Relaxed structures from a DFT study of Sc on In's site in In2O3 (Ia-3)

They can include metastable forms and reference structures, such as a clean host or a free molecule. Learned potentials proposed many of the starting structures, and made any amorphous part.

A periodic cell (In63O96Sc, charge +1, net moment 1 μB), relaxed in HSE06:
160
Lattice="-10.1395 0 10.1395 -10.1395 0 -10.1395 0 -10.1395 -10.1395" pbc="T T T"
In -10.474 -10.135 -17.749
O -8.942 -9.023 -16.77
O -11.704 -8.93 -16.344
In -10.124 -7.599 -15.546
In -7.596 -9.8 -15.204
O -13.641 -8.943 -14.095
O -9.021 -8.579 -14.011
O -11.253 -6.64 -14.017
O -6.253 -9.021 -13.622
In -14.866 -10.138 -12.678
In -12.673 -7.606 -12.672
In -7.618 -7.599 -12.688
In -10.486 -5.069 -12.677
O -11.328 -9.028 -11.702
O -8.953 -6.187 -11.708
O -6.203 -6.611 -11.364
O -14.093 -8.576 -11.334
O -11.708 -6.267 -11.255
O -11.253 -3.507 -11.335
O -8.56 -8.941 -11.242
O -3.926 -8.613 -11.185
In -10.145 -7.608 -10.479
Sc -2.441 -9.856 -10.212
In -7.635 -5.389 -10.154
In -12.677 -9.799 -10.139
In -12.673 -4.728 -10.14
In -15.208 -7.605 -9.795
In -5.13 -7.532 -9.847
In -10.135 -2.538 -9.8
O -11.712 -1.179 -9.062
O -16.775 -8.947 -9.02
O -6.561 -8.933 -9.033
O -1.136 -8.591 -8.969
O -13.645 -6.259 -9.016
O -3.523 -6.335 -9.031
O -8.58 -3.87 -9.02
O -11.258 -8.576 -8.938
O -9.023 -6.635 -8.946
O -14.093 -3.493 -8.946
O -3.775 -9.237 -8.585
O -14.015 -9.023 -8.57
O -16.403 -6.184 -8.573
O -6.278 -6.167 -8.587
O -11.335 -3.949 -8.575
O -8.948 -1.114 -8.577
In -17.734 -7.605 -7.598
In -12.679 -7.603 -7.6
In -7.612 -7.59 -7.602
In -2.465 -7.562 -7.61
In -14.866 -5.065 -7.606
In -9.802 -5.065 -7.599
In -4.734 -5.077 -7.592
In -12.668 -2.523 -7.623
In -7.604 -2.532 -7.602
O -14.004 -1.042 -6.69
O -8.943 -9.021 -6.641
O -11.338 -6.181 -6.629
O -1.179 -6.165 -6.628
O -16.404 -3.95 -6.639
O -6.268 -3.959 -6.633
O -16.315 -8.577 -6.252
O -6.189 -8.575 -6.278
O -3.94 -6.663 -6.288
O -9.028 -3.498 -6.265
O -11.264 -1.553 -6.276
O -11.716 -8.943 -6.17
O -14.093 -6.623 -6.247
O -18.707 -6.264 -6.185
O -8.578 -6.26 -6.184
O -3.509 -3.887 -6.185
O -13.645 -3.846 -6.188
O -6.634 -1.196 -6.185
In -10.146 -7.6 -5.41
In -15.212 -2.537 -5.415
In -5.071 -2.536 -5.411
In -7.617 -9.789 -5.061
In -12.677 -5.406 -5.066
In -2.535 -5.415 -5.063
In -17.747 -4.724 -5.071
In -7.608 -4.723 -5.067
In -12.664 -0.326 -5.073
In -15.208 -7.603 -4.712
In -5.066 -7.607 -4.731
In -10.14 -2.529 -4.731
O -16.775 -6.26 -3.96
O -6.634 -6.267 -3.962
O -11.707 -3.873 -3.959
O -1.567 -3.876 -3.957
O -8.569 -1.194 -3.95
O -13.637 -8.947 -3.885
O -9.032 -8.569 -3.873
O -11.258 -6.634 -3.864
O -16.327 -3.496 -3.88
O -6.184 -3.504 -3.873
O -14.089 -1.558 -3.906
O -3.956 -1.564 -3.872
O -6.265 -9.023 -3.514
O -14.014 -6.194 -3.481
O -3.876 -6.187 -3.514
O -19.085 -3.953 -3.505
O -8.947 -3.952 -3.506
O -11.332 -1.112 -3.511
In -15.557 -5.049 -2.552
In -12.665 -7.596 -2.513
In -7.603 -7.601 -2.537
In -10.479 -5.066 -2.536
In -5.413 -5.072 -2.537
In -17.747 -2.528 -2.537
In -12.674 -2.533 -2.542
In -7.604 -2.541 -2.534
In -2.534 -2.544 -2.539
In -9.793 -0.003 -2.531
In -4.722 -0.014 -2.517
O -8.947 -6.185 -1.564
O -14.015 -3.956 -1.568
O -3.875 -3.955 -1.566
O -16.402 -1.112 -1.569
O -6.249 -1.121 -1.555
O -11.352 -9.058 -1.547
O -6.184 -6.638 -1.197
O -11.258 -3.51 -1.199
O -19.163 -1.562 -1.195
O -9.021 -1.567 -1.195
O -8.582 -8.944 -1.118
O -11.705 -6.276 -1.101
O -16.779 -3.868 -1.12
O -6.633 -3.876 -1.114
O -13.643 -1.198 -1.126
O -3.462 -1.183 -1.109
In -10.126 -7.604 -0.336
In -15.209 -2.537 -0.344
In -5.062 -2.537 -0.346
In -7.601 -5.415 -0.001
In -12.678 -4.733 -0.004
In -17.74 -0.342 -0.001
In -7.604 -0.346 -0.007
In -10.147 -2.534 0.338
O -8.583 -3.876 1.106
O -11.711 -1.203 1.115
O -9.023 -6.64 1.201
O -14.097 -3.541 1.192
O -16.32 -1.57 1.194
O -6.207 -1.575 1.192
O -11.343 -3.969 1.56
O -8.943 -1.105 1.564
In -9.786 -5.065 2.53
In -12.675 -2.544 2.537
In -7.622 -2.55 2.53
In -15.549 -0.002 2.536
In -10.49 -0.001 2.538
In -5.503 -0.038 2.554
O -14.012 -1.121 3.508
O -9.028 -3.505 3.873
O -11.256 -1.567 3.875
O -6.649 -1.21 3.971
In -12.675 -0.345 5.081
In -10.141 -2.535 5.413
O -8.576 -1.192 6.182
O -11.333 -1.116 6.637
In -9.792 -0.002 7.6

A periodic cell (In63O96Sc), relaxed in HSE06:
160
Lattice="-10.1395 0 10.1395 -10.1395 0 -10.1395 0 -10.1395 -10.1395" pbc="T T T"
In -10.493 -10.134 -17.752
O -8.949 -9.024 -16.777
O -11.71 -8.944 -16.326
In -10.141 -7.605 -15.555
In -7.605 -9.795 -15.209
O -13.644 -8.946 -14.092
O -9.024 -8.573 -14.015
O -11.255 -6.636 -14.016
O -6.261 -9.024 -13.641
In -4.717 -10.134 -12.666
In -12.675 -7.604 -12.675
In -7.604 -7.604 -12.675
In -10.485 -5.068 -12.674
O -11.333 -9.025 -11.706
O -8.946 -6.186 -11.706
O -8.571 -8.946 -11.253
O -14.094 -8.573 -11.333
O -3.939 -8.588 -11.32
O -6.184 -6.636 -11.335
O -11.707 -6.264 -11.255
O -11.255 -3.503 -11.332
In -10.139 -7.605 -10.484
In -12.675 -9.795 -10.139
Sc -2.535 -9.792 -10.139
In -7.605 -5.412 -10.139
In -12.675 -4.725 -10.139
In -15.21 -7.605 -9.795
In -5.066 -7.609 -9.804
In -10.151 -2.526 -9.793
O -11.737 -1.171 -9.052
O -16.779 -8.946 -9.025
O -6.627 -8.944 -9.025
O -1.131 -8.588 -8.959
O -13.643 -6.264 -9.023
O -3.506 -6.27 -9.025
O -8.577 -3.874 -9.025
O -11.256 -8.573 -8.946
O -9.024 -6.637 -8.945
O -14.094 -3.503 -8.946
O -3.845 -9.06 -8.615
O -14.017 -9.025 -8.572
O -16.404 -6.186 -8.573
O -6.263 -6.187 -8.576
O -11.335 -3.949 -8.573
O -8.957 -1.115 -8.574
In -5.402 -10.136 -7.612
In -17.745 -7.604 -7.603
In -12.675 -7.604 -7.604
In -7.602 -7.605 -7.604
In -2.535 -7.612 -7.612
In -14.865 -5.068 -7.604
In -9.797 -5.069 -7.606
In -4.727 -5.072 -7.604
In -12.676 -2.525 -7.613
In -7.608 -2.535 -7.605
O -8.944 -9.024 -6.635
O -11.334 -6.184 -6.635
O -1.195 -6.187 -6.639
O -16.403 -3.954 -6.636
O -6.265 -3.955 -6.636
O -14.015 -1.112 -6.634
O -16.325 -8.573 -6.263
O -6.179 -8.575 -6.268
O -14.094 -6.636 -6.262
O -3.953 -6.642 -6.268
O -9.026 -3.504 -6.264
O -11.255 -1.563 -6.271
O -11.706 -8.946 -6.186
O -18.713 -6.263 -6.184
O -8.573 -6.264 -6.185
O -13.641 -3.873 -6.187
O -3.505 -3.877 -6.185
O -6.638 -1.195 -6.186
In -10.14 -7.605 -5.413
In -15.209 -2.534 -5.415
In -5.07 -2.534 -5.411
In -7.605 -9.798 -5.069
In -12.676 -5.414 -5.068
In -2.534 -5.414 -5.071
In -17.745 -4.724 -5.07
In -7.605 -4.726 -5.07
In -12.674 -0.344 -5.069
In -15.209 -7.605 -4.724
In -5.07 -7.605 -4.726
In -10.14 -2.534 -4.728
O -13.639 -8.944 -3.952
O -16.776 -6.263 -3.955
O -6.637 -6.264 -3.954
O -11.705 -3.877 -3.954
O -1.569 -3.873 -3.952
O -8.572 -1.195 -3.953
O -9.031 -8.575 -3.871
O -11.257 -6.642 -3.871
O -16.325 -3.502 -3.875
O -6.184 -3.504 -3.876
O -14.093 -1.567 -3.875
O -3.955 -1.563 -3.868
O -6.267 -9.024 -3.504
O -14.015 -6.187 -3.5
O -3.877 -6.184 -3.504
O -19.086 -3.954 -3.503
O -8.945 -3.955 -3.503
O -11.333 -1.117 -3.505
In -9.808 -10.136 -2.527
In -12.675 -7.612 -2.527
In -7.608 -7.605 -2.535
In -15.554 -5.069 -2.536
In -10.483 -5.072 -2.535
In -5.413 -5.069 -2.533
In -17.747 -2.533 -2.535
In -12.674 -2.536 -2.534
In -7.602 -2.535 -2.534
In -2.535 -2.525 -2.526
In -14.866 0 -2.535
In -9.794 -0.001 -2.535
O -8.948 -6.187 -1.563
O -14.015 -3.956 -1.565
O -3.875 -3.949 -1.566
O -16.405 -1.113 -1.565
O -6.254 -1.115 -1.565
O -11.365 -9.06 -1.524
O -6.186 -6.637 -1.194
O -11.254 -3.506 -1.194
O -19.167 -1.565 -1.193
O -9.02 -1.567 -1.194
O -8.583 -8.944 -1.114
O -11.704 -6.27 -1.114
O -16.776 -3.875 -1.116
O -6.633 -3.874 -1.114
O -13.643 -1.195 -1.115
O -3.474 -1.171 -1.087
In -10.144 -7.609 -0.335
In -15.211 -2.535 -0.343
In -5.059 -2.526 -0.346
In -7.605 -5.413 0
In -12.675 -4.729 0
In -17.749 -0.344 0
In -7.601 -0.344 0
In -10.139 -2.535 0.344
O -8.574 -3.875 1.116
O -11.706 -1.195 1.115
O -9.026 -6.636 1.196
O -14.095 -3.506 1.194
O -16.33 -1.567 1.194
O -6.183 -1.565 1.193
O -11.335 -3.955 1.565
O -8.945 -1.114 1.566
In -9.796 -5.069 2.536
In -12.675 -2.536 2.535
In -7.603 -2.533 2.535
In -15.556 -0.001 2.535
In -10.483 0 2.535
O -14.017 -1.117 3.506
O -9.024 -3.502 3.876
O -11.256 -1.567 3.875
O -6.633 -1.192 3.952
In -12.675 -0.344 5.069
In -10.141 -2.534 5.415
O -8.577 -1.192 6.188
O -11.335 -1.112 6.634

A periodic cell (In63O96Sc, charge +1, net moment 1 μB), relaxed in DD-r2SCAN (23.2% exact exchange):
160
Lattice="-10.079 0 10.079 -10.079 0 -10.079 0 -10.079 -10.079" pbc="T T T"
In -10.411 -10.075 -17.642
O -8.888 -8.972 -16.668
O -11.636 -8.874 -16.244
In -10.063 -7.554 -15.451
In -7.55 -9.742 -15.112
O -13.558 -8.888 -14.013
O -8.971 -8.528 -13.924
O -11.184 -6.601 -13.929
O -6.219 -8.969 -13.54
In -12.597 -7.561 -12.595
In -7.575 -7.551 -12.615
In -10.424 -5.038 -12.6
O -11.262 -8.977 -11.631
O -8.9 -6.147 -11.638
O -14.011 -8.525 -11.267
O -6.168 -6.566 -11.306
O -11.184 -3.484 -11.268
O -8.506 -8.883 -11.169
O -11.639 -6.231 -11.183
O -3.903 -8.559 -11.124
In -10.085 -7.562 -10.415
Sc -2.42 -9.797 -10.159
In -12.6 -9.741 -10.076
In -7.591 -5.353 -10.096
In -12.598 -4.7 -10.078
In -5.101 -7.478 -9.802
In -15.117 -7.56 -9.736
In -10.076 -2.522 -9.74
O -16.675 -8.891 -8.968
O -6.504 -8.878 -8.983
O -3.502 -6.306 -8.98
O -13.562 -6.224 -8.965
O -8.529 -3.844 -8.968
O -11.642 -1.174 -9.004
O -11.187 -8.525 -8.882
O -1.127 -8.537 -8.914
O -8.97 -6.596 -8.891
O -14.012 -3.472 -8.888
O -3.738 -9.198 -8.502
O -13.929 -8.972 -8.518
O -16.307 -6.144 -8.52
O -6.242 -6.125 -8.54
O -11.27 -3.927 -8.522
O -8.892 -1.104 -8.524
In -17.629 -7.56 -7.552
In -12.602 -7.558 -7.554
In -7.562 -7.544 -7.558
In -2.444 -7.509 -7.561
In -14.777 -5.036 -7.559
In -9.744 -5.034 -7.553
In -12.594 -2.509 -7.572
In -7.559 -2.517 -7.556
In -4.708 -5.047 -7.545
O -8.884 -8.968 -6.604
O -11.271 -6.142 -6.59
O -1.172 -6.122 -6.583
O -16.308 -3.929 -6.6
O -6.233 -3.938 -6.593
O -13.923 -1.042 -6.641
O -3.919 -6.622 -6.252
O -16.216 -8.527 -6.216
O -6.148 -8.523 -6.241
O -14.011 -6.586 -6.213
O -8.977 -3.476 -6.228
O -11.194 -1.544 -6.238
O -11.643 -8.888 -6.13
O -18.596 -6.229 -6.145
O -8.524 -6.225 -6.145
O -3.488 -3.862 -6.144
O -13.562 -3.826 -6.147
O -6.594 -1.191 -6.144
In -10.084 -7.554 -5.378
In -15.118 -2.522 -5.381
In -5.041 -2.52 -5.376
In -7.573 -9.73 -5.029
In -12.601 -5.375 -5.035
In -2.521 -5.381 -5.03
In -17.641 -4.695 -5.041
In -7.562 -4.695 -5.035
In -12.591 -0.326 -5.041
In -15.116 -7.558 -4.686
In -5.035 -7.562 -4.702
In -10.08 -2.514 -4.701
O -13.556 -8.891 -3.869
O -16.675 -6.224 -3.943
O -6.593 -6.232 -3.94
O -1.558 -3.851 -3.935
O -11.637 -3.847 -3.936
O -16.227 -3.472 -3.855
O -14.007 -1.551 -3.873
O -8.517 -1.189 -3.928
O -8.979 -8.516 -3.849
O -11.188 -6.595 -3.839
O -6.144 -3.483 -3.847
O -3.936 -1.554 -3.845
O -6.229 -8.973 -3.491
O -13.929 -6.152 -3.461
O -3.851 -6.147 -3.49
O -18.969 -3.932 -3.483
O -8.891 -3.931 -3.483
O -11.266 -1.102 -3.487
In -12.594 -7.551 -2.498
In -7.556 -7.556 -2.521
In -15.464 -5.016 -2.54
In -10.417 -5.036 -2.52
In -5.38 -5.041 -2.52
In -17.642 -2.512 -2.521
In -12.597 -2.518 -2.524
In -7.557 -2.524 -2.517
In -2.52 -2.529 -2.525
In -14.778 0.001 -2.522
In -9.735 -0.004 -2.513
In -4.694 -0.008 -2.5
O -8.891 -6.145 -1.555
O -13.929 -3.936 -1.557
O -3.85 -3.934 -1.556
O -16.306 -1.102 -1.558
O -11.28 -9.001 -1.545
O -6.213 -1.111 -1.544
O -6.144 -6.598 -1.19
O -11.188 -3.488 -1.192
O -19.053 -1.552 -1.188
O -8.968 -1.556 -1.188
O -8.528 -8.888 -1.108
O -11.636 -6.24 -1.091
O -16.679 -3.841 -1.11
O -6.593 -3.85 -1.102
O -13.561 -1.194 -1.111
O -3.444 -1.18 -1.099
In -10.064 -7.557 -0.335
In -15.118 -2.522 -0.339
In -5.031 -2.522 -0.341
In -7.555 -5.382 0
In -12.602 -4.707 -0.003
In -17.634 -0.34 0
In -7.555 -0.342 -0.006
In -10.086 -2.518 0.336
O -8.531 -3.85 1.097
O -11.64 -1.198 1.107
O -8.972 -6.6 1.197
O -14.015 -3.523 1.188
O -16.219 -1.562 1.191
O -6.166 -1.566 1.19
O -11.278 -3.95 1.552
O -8.885 -1.094 1.556
In -9.727 -5.034 2.516
In -12.599 -2.53 2.524
In -7.577 -2.535 2.516
In -15.456 -0.003 2.522
In -10.426 -0.001 2.524
In -5.474 -0.045 2.55
O -13.926 -1.112 3.487
O -8.978 -3.484 3.849
O -11.186 -1.558 3.851
O -6.616 -1.207 3.956
In -12.6 -0.341 5.051
In -10.081 -2.52 5.381
O -8.526 -1.187 6.144
O -11.268 -1.106 6.599
In -9.732 -0.002 7.553

A periodic cell (In63O96Sc), relaxed in DD-r2SCAN (23.2% exact exchange):
160
Lattice="-10.079 0 10.079 -10.079 0 -10.079 0 -10.079 -10.079" pbc="T T T"
In -10.429 -10.074 -17.645
O -8.893 -8.973 -16.677
O -11.64 -8.889 -16.226
In -10.08 -7.56 -15.461
In -7.56 -9.737 -15.118
O -13.562 -8.89 -14.011
O -8.974 -8.522 -13.929
O -11.186 -6.596 -13.93
O -6.227 -8.973 -13.559
In -4.691 -10.074 -12.591
In -12.599 -7.559 -12.598
In -7.559 -7.559 -12.599
In -10.422 -5.038 -12.598
O -11.268 -8.974 -11.636
O -8.891 -6.146 -11.636
O -14.013 -8.522 -11.267
O -3.921 -8.535 -11.256
O -6.145 -6.597 -11.269
O -11.186 -3.482 -11.267
O -8.52 -8.89 -11.183
O -11.637 -6.228 -11.185
In -10.079 -7.559 -10.42
In -12.599 -9.738 -10.078
Sc -2.52 -9.735 -10.078
In -7.56 -5.38 -10.078
In -12.599 -4.698 -10.078
In -15.12 -7.559 -9.737
In -5.037 -7.563 -9.745
In -10.089 -2.512 -9.735
O -16.679 -8.89 -8.974
O -6.589 -8.889 -8.973
O -13.562 -6.228 -8.972
O -3.485 -6.234 -8.974
O -8.526 -3.849 -8.974
O -11.664 -1.168 -8.998
O -11.186 -8.522 -8.89
O -1.12 -8.535 -8.901
O -8.973 -6.598 -8.889
O -14.013 -3.482 -8.89
O -3.823 -9.005 -8.559
O -13.931 -8.974 -8.52
O -16.308 -6.146 -8.521
O -6.228 -6.147 -8.524
O -11.27 -3.928 -8.521
O -8.9 -1.105 -8.522
In -5.371 -10.076 -7.565
In -17.64 -7.559 -7.558
In -12.6 -7.559 -7.558
In -7.557 -7.559 -7.559
In -2.52 -7.565 -7.565
In -14.777 -5.038 -7.559
In -9.739 -5.039 -7.56
In -4.7 -5.042 -7.558
In -12.6 -2.511 -7.567
In -7.563 -2.52 -7.559
O -8.889 -8.973 -6.596
O -11.269 -6.145 -6.595
O -1.191 -6.147 -6.599
O -16.308 -3.933 -6.596
O -6.23 -3.934 -6.596
O -13.929 -1.103 -6.594
O -16.225 -8.522 -6.228
O -6.141 -8.523 -6.232
O -14.013 -6.596 -6.227
O -3.933 -6.602 -6.232
O -8.975 -3.483 -6.228
O -11.185 -1.555 -6.235
O -11.636 -8.89 -6.146
O -18.602 -6.228 -6.144
O -8.522 -6.229 -6.145
O -3.484 -3.852 -6.145
O -13.56 -3.848 -6.147
O -6.599 -1.19 -6.146
In -10.08 -7.559 -5.38
In -15.118 -2.519 -5.381
In -5.04 -2.519 -5.378
In -7.56 -9.74 -5.039
In -12.601 -5.381 -5.038
In -2.519 -5.381 -5.04
In -17.639 -4.697 -5.039
In -7.56 -4.698 -5.039
In -12.599 -0.341 -5.038
In -15.119 -7.56 -4.696
In -5.04 -7.559 -4.698
In -10.08 -2.519 -4.7
O -13.558 -8.889 -3.931
O -16.676 -6.228 -3.934
O -6.598 -6.229 -3.933
O -11.636 -3.852 -3.933
O -1.56 -3.848 -3.931
O -8.521 -1.19 -3.932
O -8.979 -8.523 -3.846
O -11.187 -6.602 -3.846
O -16.225 -3.481 -3.85
O -6.145 -3.483 -3.85
O -14.013 -1.558 -3.849
O -3.935 -1.555 -3.843
O -6.231 -8.973 -3.482
O -13.929 -6.147 -3.478
O -3.851 -6.145 -3.483
O -18.97 -3.933 -3.481
O -8.89 -3.934 -3.482
O -11.268 -1.107 -3.483
In -9.749 -10.076 -2.513
In -12.599 -7.566 -2.512
In -7.563 -7.559 -2.519
In -15.461 -5.039 -2.52
In -10.42 -5.042 -2.519
In -5.381 -5.039 -2.518
In -17.641 -2.518 -2.519
In -12.599 -2.521 -2.519
In -7.557 -2.52 -2.518
In -2.52 -2.511 -2.511
In -14.779 0 -2.519
In -9.737 -0.001 -2.519
O -8.892 -6.147 -1.554
O -13.929 -3.935 -1.556
O -3.85 -3.929 -1.557
O -16.31 -1.104 -1.556
O -6.22 -1.105 -1.556
O -11.296 -9.005 -1.519
O -6.147 -6.598 -1.189
O -11.185 -3.484 -1.189
O -19.055 -1.556 -1.188
O -8.97 -1.557 -1.188
O -8.531 -8.889 -1.104
O -11.635 -6.234 -1.104
O -16.676 -3.85 -1.106
O -6.594 -3.849 -1.104
O -13.562 -1.19 -1.105
O -3.456 -1.168 -1.08
In -10.083 -7.563 -0.333
In -15.12 -2.52 -0.34
In -5.03 -2.512 -0.343
In -7.56 -5.38 0.001
In -12.599 -4.701 0.001
In -17.643 -0.341 0
In -7.556 -0.341 0.001
In -10.079 -2.52 0.342
O -8.522 -3.85 1.107
O -11.637 -1.19 1.106
O -8.975 -6.597 1.192
O -14.014 -3.484 1.19
O -16.229 -1.557 1.189
O -6.144 -1.556 1.189
O -11.27 -3.934 1.557
O -8.889 -1.104 1.557
In -9.738 -5.039 2.521
In -12.6 -2.521 2.52
In -7.558 -2.518 2.52
In -15.462 -0.001 2.52
In -10.42 0 2.52
O -13.931 -1.107 3.485
O -11.186 -1.558 3.85
O -8.974 -3.481 3.851
O -6.595 -1.188 3.932
In -12.6 -0.341 5.039
In -10.081 -2.519 5.382
O -8.525 -1.188 6.148
O -11.27 -1.103 6.595

A periodic cell (In63O96Sc), relaxed in r2SCAN:
160
Lattice="-10.1569 0 10.1569 -10.1569 0 -10.1569 0 -10.1569 -10.1569" pbc="T T T"
In -10.511 -10.151 -17.782
O -8.963 -9.041 -16.807
O -11.732 -8.959 -16.353
In -10.158 -7.618 -15.581
In -7.618 -9.812 -15.235
O -13.666 -8.96 -14.117
O -9.042 -8.587 -14.038
O -11.274 -6.648 -14.039
O -6.273 -9.041 -13.663
In -4.725 -10.151 -12.688
In -12.697 -7.617 -12.696
In -7.618 -7.617 -12.697
In -10.504 -5.077 -12.696
O -11.353 -9.042 -11.728
O -8.961 -6.195 -11.727
O -14.12 -8.586 -11.353
O -6.194 -6.648 -11.356
O -11.274 -3.507 -11.352
O -8.584 -8.961 -11.271
O -3.948 -8.602 -11.34
O -11.728 -6.275 -11.273
In -10.157 -7.618 -10.502
In -12.697 -9.812 -10.156
Sc -2.54 -9.811 -10.156
In -7.619 -5.422 -10.157
In -12.697 -4.733 -10.156
In -15.237 -7.618 -9.811
In -5.075 -7.622 -9.821
In -10.169 -2.53 -9.809
O -11.76 -1.173 -9.069
O -16.81 -8.961 -9.042
O -6.639 -8.959 -9.042
O -11.274 -8.586 -8.96
O -1.132 -8.602 -8.973
O -9.041 -6.65 -8.959
O -13.665 -6.275 -9.04
O -3.511 -6.282 -9.042
O -8.591 -3.88 -9.042
O -14.12 -3.507 -8.96
O -3.849 -9.078 -8.631
O -14.041 -9.042 -8.585
O -16.433 -6.195 -8.585
O -6.274 -6.197 -8.589
O -11.356 -3.957 -8.586
O -8.972 -1.116 -8.587
In -5.411 -10.153 -7.625
In -17.776 -7.617 -7.616
In -12.697 -7.617 -7.617
In -7.615 -7.618 -7.617
In -2.539 -7.625 -7.626
In -14.89 -5.077 -7.617
In -9.814 -5.078 -7.619
In -4.736 -5.081 -7.617
In -12.697 -2.53 -7.626
In -7.622 -2.54 -7.618
O -1.198 -6.196 -6.652
O -8.958 -9.04 -6.648
O -11.354 -6.193 -6.647
O -16.432 -3.962 -6.649
O -6.277 -3.963 -6.649
O -14.038 -1.112 -6.646
O -16.352 -8.587 -6.275
O -6.189 -8.589 -6.279
O -3.961 -6.655 -6.28
O -14.12 -6.648 -6.274
O -9.043 -3.508 -6.275
O -11.273 -1.567 -6.282
O -11.728 -8.96 -6.195
O -18.744 -6.274 -6.193
O -8.586 -6.276 -6.194
O -13.663 -3.878 -6.196
O -3.51 -3.883 -6.194
O -6.651 -1.198 -6.195
In -10.158 -7.618 -5.422
In -15.235 -2.538 -5.424
In -5.079 -2.539 -5.42
In -7.618 -9.815 -5.078
In -12.698 -5.424 -5.076
In -2.538 -5.424 -5.08
In -17.775 -4.732 -5.078
In -7.618 -4.734 -5.078
In -12.696 -0.344 -5.077
In -15.235 -7.618 -4.731
In -5.079 -7.618 -4.734
In -10.158 -2.539 -4.736
O -13.662 -8.959 -3.96
O -16.807 -6.274 -3.963
O -6.651 -6.276 -3.962
O -11.727 -3.883 -3.962
O -1.574 -3.878 -3.96
O -8.585 -1.198 -3.961
O -9.048 -8.589 -3.877
O -11.276 -6.655 -3.876
O -16.352 -3.506 -3.881
O -6.194 -3.508 -3.881
O -14.119 -1.571 -3.88
O -3.964 -1.567 -3.873
O -6.278 -9.04 -3.508
O -14.038 -6.196 -3.504
O -3.883 -6.193 -3.509
O -19.118 -3.962 -3.507
O -8.96 -3.963 -3.507
O -11.353 -1.117 -3.509
In -9.826 -10.153 -2.531
In -12.698 -7.625 -2.53
In -7.622 -7.618 -2.538
In -15.581 -5.077 -2.54
In -10.501 -5.081 -2.539
In -5.423 -5.078 -2.537
In -17.778 -2.537 -2.538
In -12.696 -2.54 -2.538
In -7.615 -2.54 -2.538
In -2.539 -2.53 -2.53
In -14.892 0 -2.539
In -9.811 -0.001 -2.538
O -8.963 -6.197 -1.567
O -14.038 -3.963 -1.569
O -3.881 -3.957 -1.57
O -16.435 -1.114 -1.569
O -6.265 -1.116 -1.569
O -11.388 -9.078 -1.525
O -6.196 -6.65 -1.197
O -11.273 -3.51 -1.197
O -19.202 -1.569 -1.195
O -9.037 -1.571 -1.196
O -8.598 -8.959 -1.114
O -11.726 -6.282 -1.114
O -16.807 -3.88 -1.116
O -6.646 -3.88 -1.114
O -13.666 -1.198 -1.115
O -3.477 -1.173 -1.087
In -10.162 -7.622 -0.335
In -15.237 -2.539 -0.344
In -5.068 -2.53 -0.346
In -7.618 -5.422 0.001
In -12.697 -4.736 0.001
In -17.78 -0.345 0
In -7.613 -0.345 0.001
In -10.156 -2.539 0.345
O -8.587 -3.88 1.117
O -11.728 -1.198 1.116
O -9.043 -6.648 1.2
O -14.121 -3.51 1.198
O -16.357 -1.571 1.197
O -6.192 -1.569 1.197
O -11.355 -3.963 1.57
O -8.959 -1.114 1.57
In -9.813 -5.077 2.541
In -12.697 -2.54 2.54
In -7.616 -2.537 2.54
In -15.583 -0.001 2.54
In -10.501 0 2.54
O -14.041 -1.117 3.51
O -9.041 -3.506 3.882
O -11.275 -1.571 3.881
O -6.646 -1.195 3.96
In -12.698 -0.344 5.078
In -10.159 -2.538 5.425
O -8.591 -1.195 6.198
O -11.356 -1.112 6.647
